Relaxed structures: amorphous SiO2/HfO2 with an oxide layer of 75% B and 25% V

Each slab has the added oxide between SiO2 below and HfO2 above. Learned potentials melted, quenched and relaxed it. DFT then relaxed only its middle, for up to 12 steps.

A slab (B6Hf24O110Si24V2), relaxed in r2SCAN:
166
Lattice="10.5 0 0 0 10.5 0 0 0 29" pbc="T T F"
O 6.974 1.133 5.204
O 1.548 0.157 5.428
O 4.211 0.313 5.385
O 9.504 0.503 5.394
O 8.792 3.213 5.394
Si 8.408 1.641 5.793
O 10.424 8.464 5.922
O 9.564 5.928 6.042
Si 5.689 0.572 6.055
Si 2.854 0.858 6.101
Si 0.152 10.073 6.088
O 3.076 2.492 6.176
Si 8.686 4.574 6.339
O 7.142 5.053 6.321
O 6.045 9.573 6.549
Si 9.586 7.378 6.819
O 4.683 4.481 6.938
O 8.088 7.968 6.919
O 5.433 1.809 7.091
Si 4.251 2.934 7.237
O 8.391 1.663 7.428
Si 5.97 5.375 7.385
O 5.741 6.997 7.464
Si 6.633 8.383 7.462
O 2.651 0.529 7.711
O 0.215 10.229 7.723
O 0.504 2.255 7.766
O 9.149 4.119 7.833
Si 9.465 2.589 8.23
Si 1.196 0.878 8.345
O 10.138 7.206 8.353
O 3.826 2.789 8.777
O 6.43 4.784 8.82
O 6.766 9.087 8.904
O 9.313 2.206 9.758
Si 10.397 6.561 9.804
O 1.254 1.071 9.93
O 10.27 4.95 10.159
Si 3.574 3.211 10.324
Si 6.318 4.173 10.322
Si 6.511 9.78 10.314
O 5.147 0.102 10.427
O 6.835 2.635 10.398
O 1.443 6.595 10.411
O 2.194 3.972 10.624
O 7.757 0.242 10.691
O 4.758 4.238 10.704
Si 8.164 1.797 10.789
O 0.058 9.493 10.765
O 9.468 7.24 10.961
Si 1.249 0.015 11.145
Si 1.157 5.089 11.076
O 2.742 9.896 11.137
O 3.587 1.933 11.292
O 6.342 8.566 11.379
Si 3.982 0.384 11.505
O 7.166 4.849 11.545
Si 9.958 8.476 11.876
O 8.936 2.146 12.181
O 8.607 8.896 12.643
O 0.942 0.532 12.66
O 0.882 5.199 12.664
Si 7.139 8.29 12.717
O 4.33 0.162 13.055
O 0.572 8.467 13.069
O 7.01 6.73 13.169
B 8.874 2.934 13.261
V 6.731 4.861 13.309
O 5.204 4.574 13.366
O 7.523 3.142 13.752
O 9.869 3.554 13.907
Si 0.869 9.89 13.857
O 7.14 0.789 14.03
O 6.489 8.761 14.116
Si 0.459 4.778 14.194
B 6.843 2.026 14.424
Si 3.691 0.209 14.573
O 2.296 9.843 14.595
O 10.053 10.139 14.782
O 1.838 4.244 14.901
O 3.437 1.721 15.055
O 7.091 5.409 15.064
V 6.56 7.064 15.092
O 10.359 5.881 15.198
O 6.08 2.305 15.476
O 4.971 7.025 15.528
O 4.806 10.064 15.547
Hf 6.76 10.107 15.674
B 9.81 0.509 15.83
B 2.597 4.901 15.828
O 3.889 4.561 16.162
O 8.509 0.662 16.311
O 7.402 8.005 16.278
O 0.342 1.164 16.368
O 2.192 5.998 16.547
Hf 4.351 2.611 16.562
Hf 0.195 6.415 17.192
Hf 4.139 6.572 17.451
O 6.341 0.262 17.691
O 4.036 1.022 17.735
O 8.993 5.553 17.688
O 2.304 2.934 17.843
O 9.737 8.073 17.796
O 6.017 2.951 17.946
O 9.46 2.968 17.92
O 6.041 5.668 17.859
O 2.867 8.087 17.867
Hf 7.798 1.804 18.149
B 5.034 0.293 18.185
Hf 0.675 1.775 18.209
O 5.713 8.065 18.244
Hf 7.584 6.916 18.348
O 0.742 5.307 18.879
O 1.151 0.008 19.01
O 9.083 0.546 18.989
O 3.872 5.373 19.022
B 5.052 8.639 19.26
O 4.697 9.982 19.267
Hf 5.877 4.276 19.441
Hf 9.41 4.357 19.443
Hf 2.477 4.057 19.53
Hf 2.467 9.107 19.48
Hf 9.686 9.235 19.488
O 7.678 5.46 19.804
O 7.727 2.901 19.889
O 8.009 8.176 19.873
O 0.671 2.928 19.981
O 4.232 3.074 20.03
O 0.838 8.101 20.023
O 4.23 7.913 20.063
O 2.517 4.086 21.642
O 6.029 4.083 21.645
O 9.525 4.085 21.645
O 2.521 9.333 21.637
O 6.029 9.333 21.639
O 9.524 9.334 21.638
O 2.52 1.556 21.837
O 6.025 1.556 21.835
O 9.522 1.557 21.84
O 2.523 6.805 21.838
O 6.021 6.804 21.834
O 9.521 6.804 21.838
Hf 0.771 2.672 22.129
Hf 4.272 2.67 22.122
Hf 7.774 2.674 22.127
Hf 0.771 7.919 22.12
Hf 4.273 7.92 22.122
Hf 7.772 7.922 22.12
Hf 2.521 0.081 23.224
Hf 6.024 0.085 23.224
Hf 9.522 0.082 23.226
Hf 2.521 5.334 23.229
Hf 6.022 5.336 23.228
Hf 9.521 5.335 23.231
O 4.273 1.229 23.647
O 0.774 4.038 23.605
O 4.269 4.039 23.593
O 7.777 4.039 23.604
O 0.774 9.285 23.594
O 4.273 9.288 23.593
O 7.775 9.288 23.596
O 0.771 1.227 23.655
O 7.771 1.231 23.654
O 0.77 6.481 23.652
O 4.273 6.481 23.655
O 7.768 6.483 23.652

A slab (B6Hf24O110Si24V2), relaxed in r2SCAN:
166
Lattice="10.5 0 0 0 10.5 0 0 0 29" pbc="T T F"
O 3.003 5.303 5.197
O 2.218 7.992 5.231
O 0.328 6.162 5.431
O 0.389 10.054 5.468
Si 1.937 6.441 5.736
O 3.007 0.001 5.76
O 3.948 2.685 5.751
O 8.006 0.011 5.889
Si 4.059 4.326 6.043
O 5.602 4.932 5.978
O 9.13 8.247 5.957
Si 1.809 9.397 5.993
O 8.254 5.712 6.195
Si 9.542 6.713 6.309
Si 9.46 9.825 6.252
Si 3.913 1.186 6.47
O 5.473 0.71 6.626
Si 6.841 5.403 6.975
Si 6.946 0.243 7.132
O 2.064 6.485 7.361
O 3.537 4.511 7.524
O 1.465 8.93 7.556
O 9.767 10.467 7.742
O 6.519 6.773 7.798
O 10.076 6.903 7.835
O 3.166 1.264 7.915
O 7.048 4.171 8.03
O 6.835 9.361 8.002
O 7.665 1.368 8.083
Si 1.074 7.456 8.196
Si 9.141 1.09 8.758
Si 6.793 7.977 8.857
O 10.055 2.446 8.993
O 2.2 3.393 8.989
Si 3.487 4.329 9.1
Si 3.113 0.751 9.483
O 4.964 3.894 9.562
Si 6.569 3.885 9.582
O 1.077 6.999 9.745
Si 0.952 2.809 9.77
O 5.427 8.106 9.805
O 3.216 9.629 9.781
O 8.027 8.242 9.889
O 4.549 1.26 10.035
O 9.15 0.288 10.15
O 1.731 1.371 10.193
O 6.94 2.441 10.209
O 3.145 5.411 10.231
O 0.507 4.16 10.599
O 7.173 4.969 10.646
Si 4.239 8.745 10.732
Si 5.942 1.295 10.829
Si 0.487 5.817 10.769
Si 8.184 9.64 10.756
O 6.739 10.378 10.805
O 9.448 6.154 11.018
O 3.608 7.504 11.54
Si 2.987 6.041 11.719
Si 8.147 5.615 11.773
O 4.537 9.75 12.017
O 1.404 6.109 12.059
O 8.92 9.252 12.142
O 5.569 1.83 12.307
O 7.389 6.917 12.412
B 9.978 9.834 12.81
O 3.581 5.137 12.914
O 7.747 1.409 12.994
O 8.575 4.721 13.047
B 6.607 2.183 13.109
O 0.62 9.13 13.062
O 9.952 0.611 13.275
B 9.033 1.595 13.415
Si 4.517 9.539 13.631
O 6.502 3.247 13.909
O 9.469 2.748 13.969
V 7.188 7.552 14.027
O 5.858 8.658 13.951
O 3.13 8.762 14.016
B 8.765 3.905 14.136
Si 3.043 4.722 14.424
Si 1.599 9.252 14.364
O 4.694 0.341 14.617
O 2.79 3.135 14.574
O 6.65 6.263 14.879
O 8.565 8.102 14.873
O 1.758 0.233 14.965
O 1.865 5.663 14.996
O 8.398 4.23 15.43
O 4.301 5.127 15.384
O 0.956 8.212 15.449
Hf 6.064 4.372 15.477
Hf 3.03 1.519 15.7
O 7.49 0.662 15.817
O 5.246 2.365 16.107
V 5.896 0.79 16.292
Hf 2.263 6.812 16.59
Hf 9.724 8.118 16.627
O 5.819 9.164 16.762
O 3.604 8.223 16.917
B 4.415 9.256 16.951
O 4.112 0.087 17.061
O 10.11 9.931 17.231
O 6.636 4.801 17.316
O 2.447 1.954 17.491
Hf 8.648 4.205 17.493
O 9.049 6.212 17.488
B 6.666 8.39 17.58
O 9.445 2.261 17.705
O 2.846 5.375 17.742
O 7.949 8.851 17.664
Hf 8.555 0.443 17.808
O 0.72 7.311 17.847
O 6.481 1.003 17.994
O 6.188 7.348 18.226
O 10.072 4.344 18.971
O 7.441 3.693 19.231
Hf 6.549 5.697 19.227
O 4.474 3.144 19.309
Hf 2.991 1.577 19.376
Hf 10.184 6.299 19.353
Hf 3.054 4.763 19.534
Hf 6.207 2.134 19.663
Hf 10.379 2.368 19.655
O 1.756 3.211 19.745
O 8.488 0.976 19.805
O 1.175 0.806 19.953
O 4.754 0.721 20.064
O 4.781 5.704 20.062
O 1.455 5.892 20.105
O 8.293 6.149 20.072
O 3.067 2.007 21.706
O 6.563 2.007 21.703
O 10.065 2.009 21.703
O 3.067 7.255 21.69
O 6.57 7.258 21.689
O 10.073 7.255 21.687
O 3.07 4.725 21.889
O 6.568 4.728 21.882
O 10.069 4.727 21.887
O 3.068 9.98 21.894
O 6.567 9.981 21.897
O 10.07 9.981 21.891
Hf 1.318 0.596 22.185
Hf 4.817 0.597 22.19
Hf 8.319 0.597 22.186
Hf 1.32 5.842 22.17
Hf 4.819 5.844 22.168
Hf 8.319 5.846 22.168
Hf 3.069 3.26 23.288
Hf 6.568 3.263 23.283
Hf 10.067 3.261 23.285
Hf 3.068 8.503 23.277
Hf 6.569 8.505 23.279
Hf 10.07 8.504 23.275
O 1.318 7.206 23.645
O 4.822 7.212 23.641
O 8.321 7.213 23.641
O 1.314 1.962 23.66
O 4.82 1.965 23.663
O 8.316 1.967 23.659
O 1.319 4.405 23.703
O 4.82 4.409 23.703
O 8.315 4.411 23.702
O 1.318 9.649 23.707
O 4.815 9.652 23.712
O 8.321 9.653 23.707

A slab (B6Hf24O110Si24V2), relaxed in r2SCAN:
166
Lattice="10.5 0 0 0 10.5 0 0 0 29" pbc="T T F"
O 5.545 3.432 5.344
O 0.218 3.483 5.339
O 7.656 1.917 5.413
O 2.867 2.865 5.377
O 0.972 0.906 5.476
O 0.403 8.743 5.533
O 8.999 10.304 5.532
O 10.279 6.094 5.65
O 8.203 4.44 5.748
Si 1.363 2.436 5.866
Si 7.058 3.302 5.961
Si 9.795 4.607 6.1
O 2.228 7.192 6.062
Si 0.024 10.211 6.054
Si 4.264 2.882 6.223
Si 7.805 0.562 6.277
Si 0.621 7.326 6.273
O 6.435 10.212 6.273
O 4.045 9.175 6.523
O 4.459 1.349 6.752
Si 3.308 7.849 7.071
Si 5.028 10.358 7.056
O 4.31 6.599 7.361
O 1.403 2.57 7.488
O 6.815 3.069 7.532
O 4.238 3.925 7.481
O 10.083 4.404 7.711
O 0.079 10.281 7.691
O 8.265 0.832 7.823
O 2.075 5.135 7.893
O 0.199 7.421 7.857
Si 3.682 5.298 8.114
Si 1.043 3.939 8.287
O 2.537 8.238 8.46
O 5.268 10.115 8.635
Si 9.358 0.05 8.744
Si 6.723 3.177 9.123
Si 1.112 7.947 9.128
O 8.671 9.132 9.162
O 5.398 2.321 9.464
O 6.63 4.737 9.633
O 3.851 5.635 9.712
O 1.297 3.538 9.818
O 9.85 0.819 10.06
O 7.877 2.49 10.071
O 0.795 9.242 10.059
Si 4.989 9.413 10.137
O 1.529 6.821 10.213
O 8.201 6.779 10.296
Si 7.951 8.389 10.403
O 6.385 8.684 10.395
O 3.912 8.209 10.614
Si 3.11 6.742 10.678
Si 0.532 0.099 10.918
Si 7.34 5.529 10.884
O 4.723 0.261 11.037
O 1.701 1.191 11.005
Si 4.971 1.873 10.952
Si 2.031 2.769 11.043
O 3.638 2.744 11.229
Si 7.728 2.831 11.673
O 8.179 4.395 11.693
O 8.507 8.971 11.792
O 6.155 2.396 11.974
O 6.365 6.118 12.035
O 2.893 6.079 12.167
O 1.508 3.655 12.286
O 0.162 10.236 12.434
O 8.62 2.15 12.836
Si 9.644 9.065 12.933
Si 2.065 4.971 13.039
B 6.875 6.848 13.116
O 10.403 7.688 13.14
O 6.195 8.032 13.262
O 7.963 6.535 13.845
O 3.289 4.374 13.991
O 0.905 5.395 14.041
O 5.697 10.221 13.951
B 8.887 2.538 14.142
B 5.709 8.871 14.169
O 9.018 9.491 14.383
Hf 9.854 6.461 14.618
O 8.286 3.64 14.697
O 9.695 1.757 14.896
O 5.38 2.991 14.946
O 5.258 6.01 15.137
V 4.482 4.427 15.169
O 5.119 8.404 15.341
Hf 5.491 1.018 15.355
B 4.567 7.17 15.545
Hf 9.524 0.099 15.877
B 8.322 4.236 15.96
O 0.262 7.543 16.045
O 3.361 7.058 16.125
O 3.89 0.507 16.284
O 7.179 0.717 16.339
O 9.174 5.223 16.253
O 0.933 10.273 16.354
O 3.718 4.388 16.652
O 7.349 3.784 16.866
Hf 1.761 7.46 17.219
Hf 2.307 0.414 17.523
O 8.869 9.748 17.708
O 9.291 1.999 17.788
O 1.557 2.314 17.887
O 1.496 5.571 17.916
O 4.159 2.262 17.96
B 6.838 3.965 18.1
O 2.965 9.048 18.095
Hf 7.678 0.931 18.271
Hf 2.624 3.914 18.319
O 6.437 5.175 18.596
O 6.252 8.28 18.665
O 6.577 2.793 18.843
O 0.576 7.625 18.996
O 0.806 0.201 19.146
O 5.931 0.469 19.238
Hf 10.491 2.163 19.318
Hf 4.622 9.217 19.271
Hf 9.928 9.218 19.317
V 4.86 2.03 19.422
Hf 10.402 5.557 19.397
O 3.631 0.632 19.814
O 1.112 3.959 19.753
O 9.102 4.079 19.773
Hf 6.371 6.683 19.757
O 8.881 0.546 19.927
O 3.923 3.701 19.858
O 8.588 7.312 19.884
O 4.269 7.371 19.928
O 5 2.223 21.484
O 10.251 2.224 21.486
O 5.002 5.725 21.486
O 10.252 5.724 21.487
O 5.002 9.223 21.486
O 10.252 9.223 21.485
O 2.473 2.222 21.68
O 7.723 2.221 21.68
O 2.473 5.72 21.681
O 7.724 5.72 21.681
O 2.474 9.219 21.681
O 7.723 9.221 21.681
Hf 3.587 0.471 21.968
Hf 8.837 0.471 21.968
Hf 3.587 3.97 21.969
Hf 8.839 3.97 21.969
Hf 3.588 7.47 21.971
Hf 8.838 7.472 21.97
Hf 1.001 2.219 23.069
Hf 6.25 2.219 23.069
Hf 1.001 5.719 23.072
Hf 6.252 5.719 23.071
Hf 1.002 9.218 23.071
Hf 6.251 9.219 23.07
O 4.955 0.474 23.442
O 10.206 0.473 23.443
O 4.956 3.973 23.441
O 10.205 3.973 23.444
O 4.955 7.473 23.445
O 10.205 7.474 23.445
O 2.147 0.469 23.492
O 7.397 0.469 23.492
O 2.147 3.969 23.495
O 7.397 3.969 23.494
O 2.146 7.467 23.494
O 7.396 7.468 23.493

A slab (B6Hf24O110Si24V2), relaxed in r2SCAN:
166
Lattice="10.5 0 0 0 10.5 0 0 0 29" pbc="T T F"
O 1.528 5.65 5.304
O 10.086 7.745 5.404
O 4.692 8.739 5.445
O 2.357 2.89 5.506
O 7.409 8.107 5.492
O 2.846 0.21 5.553
O 0.362 1.265 5.579
O 3.949 4.829 5.929
O 2.122 8.178 5.924
Si 0.961 7.053 5.986
O 8.904 10.155 5.973
Si 1.901 1.433 6.067
Si 2.369 4.428 6.059
Si 8.849 8.543 6.125
O 8.444 2.309 6.205
O 6.804 4.389 6.218
Si 3.306 9.261 6.152
Si 5.981 8.136 6.255
Si 9.491 1.085 6.425
Si 5.364 5.053 6.699
O 5.612 6.641 6.739
Si 8.04 3.655 7.028
O 9.398 4.539 7.28
O 1.598 4.3 7.515
O 0.579 6.617 7.503
O 6.166 9.104 7.563
O 1.927 1.31 7.7
O 8.875 8.168 7.699
O 3.611 9.394 7.751
O 9.86 1.13 8.012
Si 0.256 5.11 8.018
O 5.057 4.369 8.13
O 7.438 3.297 8.505
Si 4.966 9.235 8.642
Si 0.757 1.27 8.817
Si 6.098 3.804 9.203
Si 8.712 8.405 9.325
O 4.816 7.901 9.549
O 0.028 5.157 9.626
O 0.982 10.334 9.583
O 5.155 10.494 9.627
O 0.897 2.458 9.844
O 8.367 9.897 9.878
O 5.456 2.573 9.96
O 7.583 7.416 9.992
O 10.166 8.044 9.95
O 6.457 5.034 10.133
O 2.269 8.025 10.059
Si 0.964 8.923 10.348
Si 5.498 1.153 10.69
Si 3.698 7.699 10.695
O 9.424 1.656 10.968
Si 7.223 6.157 10.96
Si 8.46 0.408 11.178
Si 10.162 5.214 11.199
O 3.737 6.183 11.252
O 6.899 0.843 11.438
Si 0.497 2.38 11.459
O 8.628 5.631 11.508
O 4.316 1.355 11.793
O 2.16 2.961 11.771
O 4.062 8.729 11.925
O 0.986 9.208 11.938
O 10.32 3.797 11.979
O 0.532 6.178 12.189
O 6.169 6.245 12.235
Si 3.561 2.665 12.376
O 4.595 3.942 12.425
Si 4.684 5.563 12.412
O 9.084 10.136 12.517
O 0.696 1.254 12.679
Si 0.187 10.238 12.887
O 6.454 8.837 13.338
V 4.926 9.217 13.388
O 4.06 6.029 13.848
Hf 0.549 5.579 14.043
O 4.829 0.314 14.066
O 3.319 2.258 14.079
O 1.98 4.235 14.18
B 3.416 7.072 14.421
O 0.589 9.79 14.398
O 4.07 8.251 14.63
O 7.175 1.185 14.771
B 2.454 3.159 14.799
O 2.073 6.987 14.812
B 4.151 1.196 14.923
O 9.698 4.434 15.072
O 10.043 7.111 15.068
B 6.431 2.205 15.449
O 8.828 9.367 15.577
O 5.112 2.062 15.655
V 8.268 0.383 15.819
O 3.236 0.482 15.763
Hf 0.965 8.52 15.819
O 9.606 1.593 15.955
O 2.191 2.903 16.093
O 7.112 3.22 16.066
O 6.678 7.89 16.201
Hf 8.554 7.324 16.419
B 3.453 9.954 16.607
Hf 9.33 3.833 16.83
O 2.664 8.891 16.79
B 0.097 1.279 16.874
O 0.585 0.068 17.195
O 8.014 5.491 17.323
O 7.483 0.233 17.357
O 4.231 4.335 17.473
O 0.536 4.841 17.517
O 4.534 10.092 17.537
O 0.139 7.589 17.567
O 0.26 2.303 17.802
Hf 6.069 3.838 17.827
Hf 2.394 3.797 17.853
Hf 6.219 8.825 17.854
O 8.165 8.108 18.29
O 8.152 2.905 18.405
O 5.67 2.157 18.787
O 2.636 2.109 18.928
Hf 0.597 6.217 18.994
O 5.8 7.41 19.035
Hf 0.898 0.818 19.165
Hf 4.221 0.799 19.177
Hf 7.659 1.212 19.198
Hf 7.512 6.393 19.249
O 6.277 4.837 19.536
O 2.204 5.105 19.491
O 9.461 0.271 19.597
O 2.469 10.2 19.644
O 6.062 10.294 19.629
O 9.417 5.468 19.66
O 0.712 1.091 21.279
O 4.213 1.09 21.281
O 7.715 1.092 21.28
O 0.715 6.339 21.279
O 4.214 6.34 21.276
O 7.713 6.342 21.278
O 0.718 3.813 21.475
O 4.216 3.813 21.476
O 7.716 3.815 21.474
O 0.72 9.065 21.477
O 4.216 9.063 21.477
O 7.716 9.065 21.475
Hf 2.467 4.928 21.763
Hf 5.966 4.928 21.762
Hf 9.467 4.928 21.761
Hf 2.469 10.178 21.766
Hf 5.966 10.179 21.765
Hf 9.468 10.178 21.764
Hf 0.716 2.342 22.864
Hf 4.216 2.343 22.865
Hf 7.717 2.343 22.864
Hf 0.717 7.592 22.863
Hf 4.216 7.59 22.863
Hf 7.715 7.592 22.863
O 5.966 1.05 23.236
O 9.466 1.046 23.236
O 2.464 1.05 23.236
O 2.468 6.299 23.233
O 5.964 6.299 23.233
O 9.465 6.296 23.233
O 2.467 3.491 23.293
O 5.967 3.49 23.29
O 9.466 3.488 23.286
O 2.467 8.74 23.295
O 5.966 8.739 23.291
O 9.467 8.736 23.287

A slab (B6Hf24O110Si24V2), relaxed in r2SCAN:
166
Lattice="10.5 0 0 0 10.5 0 0 0 29" pbc="T T F"
O 2.196 9.582 5.159
O 3.457 1.497 5.298
O 4.907 9.695 5.317
O 2.229 6.995 5.444
O 3.56 4.339 5.541
O 10.252 8.343 5.674
Si 3.481 10.419 5.729
Si 1.383 8.343 5.878
O 7.583 8.795 5.929
Si 3.714 2.834 6.228
Si 2.72 5.62 6.207
O 10.402 2.577 6.439
Si 6.082 9.27 6.394
O 9.355 0.16 6.514
O 1.267 4.969 6.528
Si 9.071 9.065 6.585
O 5.261 2.635 6.748
O 6.335 0.138 7.209
Si 0.986 3.529 7.202
Si 9.438 1.567 7.295
O 2.467 2.821 7.325
O 5.471 8.047 7.257
O 7.912 2.169 7.447
O 3.37 10.364 7.369
O 3.667 6.087 7.454
O 1.453 8.596 7.484
Si 6.341 1.71 7.564
O 9.073 8.654 8.173
Si 4.519 7.212 8.266
Si 2.511 9.425 8.387
O 0.241 3.894 8.576
O 10.253 1.353 8.689
O 9.43 6.233 8.914
O 3.45 8.221 8.977
O 5.836 1.833 9.126
O 5.492 6.491 9.318
O 1.859 0.026 9.382
Si 9.164 7.711 9.432
Si 10.089 4.922 9.586
Si 0.634 0.911 10.039
O 7.766 7.666 10.246
O 10.497 8.168 10.194
O 9.006 4.035 10.424
O 0.651 5.558 10.636
Si 6.464 6.741 10.584
Si 5.655 1.428 10.677
O 4.62 0.146 10.794
O 0.956 2.327 10.835
O 6.851 5.281 11.153
O 7.178 1.147 11.25
O 0.231 10.355 11.289
O 2.43 8.899 11.437
Si 0.803 8.761 11.456
O 5.576 7.557 11.647
O 5.189 2.612 11.693
Si 8.171 4.557 11.715
Si 3.604 9.947 11.892
O 2.928 3.655 11.974
Si 1.417 3.173 12.194
Si 0.183 5.902 12.168
O 9.067 5.746 12.389
O 2.796 0.676 12.545
O 0.569 7.467 12.518
B 5.733 8.605 12.479
Si 7.543 1.696 12.745
O 7.916 3.27 12.702
Si 4.294 3.401 12.819
O 6.964 9.083 12.824
O 0.715 4.508 12.853
O 4.594 9.22 12.95
O 5.088 4.804 13.194
B 1.668 0.764 13.295
O 1.106 2.059 13.379
O 8.62 0.617 13.513
O 6.353 1.091 13.751
Si 7.25 10.218 13.968
O 1.071 10.363 14.078
O 3.924 2.708 14.214
B 5.404 5.361 14.409
O 6.306 6.481 14.405
O 9.863 3.325 15.247
O 7.148 9.35 15.32
Hf 0.249 1.219 15.397
O 4.957 4.927 15.593
O 2.123 4.938 15.671
V 6.769 7.609 15.668
O 1.606 2.647 16.095
Hf 3.746 3.422 16.107
O 0.136 5.784 16.224
B 1.508 6.052 16.189
V 0.43 3.997 16.274
O 8.105 7.094 16.54
O 9.201 1.192 16.632
O 5.465 7.519 16.686
O 1.303 0.286 16.784
O 2.039 7.083 16.843
O 5.223 2.328 16.965
B 6.286 2.24 17.74
O 10.274 3.671 17.996
O 3.18 3.817 17.998
B 1.422 0.681 18.056
O 6.94 1.103 18.191
O 7.084 3.373 18.159
Hf 8.882 2.003 18.358
O 6.999 8.813 18.441
O 10.425 8.767 18.357
Hf 8.705 7.587 18.499
Hf 1.576 7.455 18.728
O 3.542 8.225 18.714
O 2.54 0.535 18.805
O 0.297 1.088 18.819
Hf 5.435 7.412 18.761
O 10.174 6.336 19.115
O 7.327 6.303 19.215
O 4.971 5.63 19.463
O 1.989 5.775 19.731
Hf 3.441 4.268 19.81
Hf 0.158 4.542 19.879
Hf 6.796 4.474 19.868
Hf 3.597 9.866 19.946
Hf 6.854 10.228 19.873
O 5.111 0.577 20.006
O 8.664 0.725 19.988
Hf 10.302 9.961 19.988
O 8.766 3.635 20.275
O 1.673 3.322 20.449
O 5.228 3.346 20.447
O 5.358 8.577 20.431
O 8.747 8.649 20.372
O 1.623 8.844 20.387
O 3.464 9.846 22.043
O 6.966 9.847 22.045
O 10.467 9.847 22.043
O 3.466 4.598 22.062
O 6.969 4.6 22.061
O 10.467 4.599 22.061
O 3.469 7.321 22.246
O 6.968 7.321 22.244
O 10.468 7.321 22.244
O 3.471 2.073 22.251
O 6.97 2.075 22.253
O 10.469 2.076 22.252
Hf 1.72 3.19 22.547
Hf 5.22 3.19 22.548
Hf 8.719 3.191 22.547
Hf 1.718 8.438 22.527
Hf 5.219 8.438 22.527
Hf 8.719 8.437 22.528
Hf 3.469 0.599 23.63
Hf 6.97 0.601 23.632
Hf 10.469 0.601 23.631
Hf 3.468 5.858 23.641
Hf 6.968 5.857 23.642
Hf 10.468 5.857 23.64
O 1.716 4.565 24.016
O 5.218 4.566 24.016
O 8.717 4.565 24.017
O 1.72 9.812 23.996
O 5.217 9.812 23.994
O 8.721 9.81 23.995
O 8.72 1.75 24.069
O 1.72 1.751 24.067
O 5.221 1.75 24.07
O 1.717 7.007 24.061
O 5.218 7.008 24.063
O 8.718 7.007 24.062

A slab (B6Hf24O110Si24V2), relaxed in r2SCAN:
166
Lattice="10.5 0 0 0 10.5 0 0 0 29" pbc="T T F"
O 2.8 1.732 5.146
O 3.78 4.45 5.239
O 2.109 9.531 5.379
O 5.702 6.305 5.494
O 2.849 6.98 5.571
Si 3.501 2.99 5.929
Si 4.111 5.93 5.89
O 8.087 7.658 5.965
Si 2.239 0.499 6.077
Si 1.842 8.138 6.22
O 0.204 7.961 6.277
O 4.866 2.257 6.419
O 8.111 5.045 6.367
Si 7.133 6.383 6.367
O 0.777 1.049 6.504
O 9.102 10.183 6.482
Si 9.228 8.556 6.734
O 8.94 2.442 6.792
Si 9.775 1.052 7.091
O 2.535 3.349 7.193
O 3.264 0.193 7.358
Si 8.142 3.76 7.392
O 4.159 5.885 7.514
O 6.579 3.515 7.67
O 2.259 8.384 7.789
Si 5.511 2.351 7.893
O 6.653 6.576 7.909
O 4.837 8.443 7.923
O 8.918 8.432 8.325
Si 3.508 9.333 8.252
Si 5.133 6.892 8.357
O 6.283 1.079 8.539
O 9.939 0.973 8.711
Si 2.794 3.078 8.762
O 8.663 4.085 8.903
O 4.367 2.756 8.962
Si 9.345 9.881 9.26
O 2.024 1.896 9.621
O 2.436 4.447 9.57
O 3.471 9.736 9.77
O 5.109 6.815 9.953
O 8.004 10.34 10.024
Si 6.796 0.909 10.077
O 10.485 9.375 10.298
Si 7.946 3.888 10.368
O 7.27 2.405 10.535
O 6.883 5.09 10.618
O 5.644 0.228 10.999
Si 6.266 6.504 11.066
Si 2.219 4.679 11.165
Si 4.169 10.065 11.18
Si 2.013 1.68 11.26
O 7.237 7.8 11.26
O 0.78 5.251 11.512
O 9.012 4.104 11.551
O 3.171 5.901 11.629
O 3.208 0.708 11.808
O 0.63 0.92 11.771
O 2.293 3.181 11.86
O 9.417 6.844 11.949
O 4.146 8.633 11.948
Si 0.116 9.857 11.856
Si 9.859 5.319 12.207
Si 3.991 7.053 12.418
Si 8.38 7.982 12.421
O 5.475 6.425 12.482
O 9.149 9.435 12.479
O 1.193 9.038 12.781
O 9.815 5.18 13.799
O 3.243 7.247 13.846
O 7.754 7.636 13.882
V 1.972 8.383 14.239
O 6.255 2.049 14.479
O 4.856 4.072 14.498
O 9.913 2.828 14.767
B 5.741 3.158 15.014
B 3.632 3.871 15.123
Si 9.467 4.343 15.12
O 2.665 4.817 15.19
O 0.993 7.442 15.23
O 2.739 9.501 15.185
O 7.894 4.498 15.517
B 10.167 1.81 15.642
V 7.333 7.983 15.582
O 7.513 9.66 15.647
O 3.479 2.68 15.748
O 0.902 1.357 15.934
O 5.707 7.762 16.038
Hf 6.627 0.884 16.103
O 9.054 1.271 16.306
O 4.775 0.154 16.42
O 6.108 3.336 16.414
O 10.269 4.955 16.365
Hf 1.577 5.838 16.444
B 7.11 4.264 16.624
Hf 2.737 1.155 16.715
O 8.315 7.224 16.708
Hf 4.128 8.743 17.04
O 3.057 7.037 17.261
B 9.575 0.898 17.605
O 2.576 9.882 17.702
O 7.247 4.887 17.831
O 9.784 10.125 17.928
O 6.875 1.044 17.991
O 2.116 4.656 18.287
O 0.653 6.477 18.263
O 9.911 1.947 18.38
Hf 8.995 6.216 18.493
O 2.923 1.771 18.596
O 4.246 8.502 19.016
O 10.168 4.577 19.148
B 0.913 5.257 19.055
Hf 2.841 6.973 19.331
O 9.121 7.878 19.414
O 5.109 2.974 19.748
Hf 2.906 10.222 19.694
Hf 6.535 1.348 19.842
Hf 3.022 3.54 19.814
Hf 6.392 4.56 19.797
O 1.641 8.477 19.783
Hf 10.073 9.503 19.801
O 7.749 3.019 20.007
Hf 9.89 2.781 20.134
O 4.479 5.574 20.072
O 7.965 5.731 20.209
O 1.098 0.374 20.328
O 4.742 0.421 20.312
O 8.409 0.444 20.329
O 1.54 5.638 20.305
O 1.319 2.928 20.449
O 2.968 4.326 21.934
O 6.468 4.324 21.936
O 9.967 4.327 21.938
O 2.968 9.574 21.935
O 6.467 9.575 21.936
O 9.966 9.576 21.934
O 2.968 1.601 22.131
O 6.468 1.602 22.133
O 9.968 1.603 22.132
O 2.968 6.852 22.133
O 6.469 6.851 22.132
O 9.969 6.854 22.129
Hf 1.217 0.49 22.417
Hf 4.718 0.489 22.419
Hf 8.217 0.491 22.419
Hf 1.217 5.74 22.42
Hf 4.718 5.74 22.42
Hf 8.219 5.739 22.42
Hf 2.968 3.075 23.518
Hf 6.468 3.077 23.52
Hf 9.968 3.075 23.52
Hf 2.968 8.326 23.519
Hf 6.47 8.324 23.519
Hf 9.968 8.325 23.518
O 1.217 1.929 23.943
O 4.718 1.929 23.944
O 8.218 1.931 23.945
O 1.221 4.37 23.892
O 4.714 4.37 23.893
O 8.215 4.372 23.894
O 1.217 7.179 23.945
O 4.719 7.179 23.944
O 8.22 7.179 23.945
O 1.216 9.62 23.89
O 4.717 9.62 23.893
O 8.217 9.62 23.892
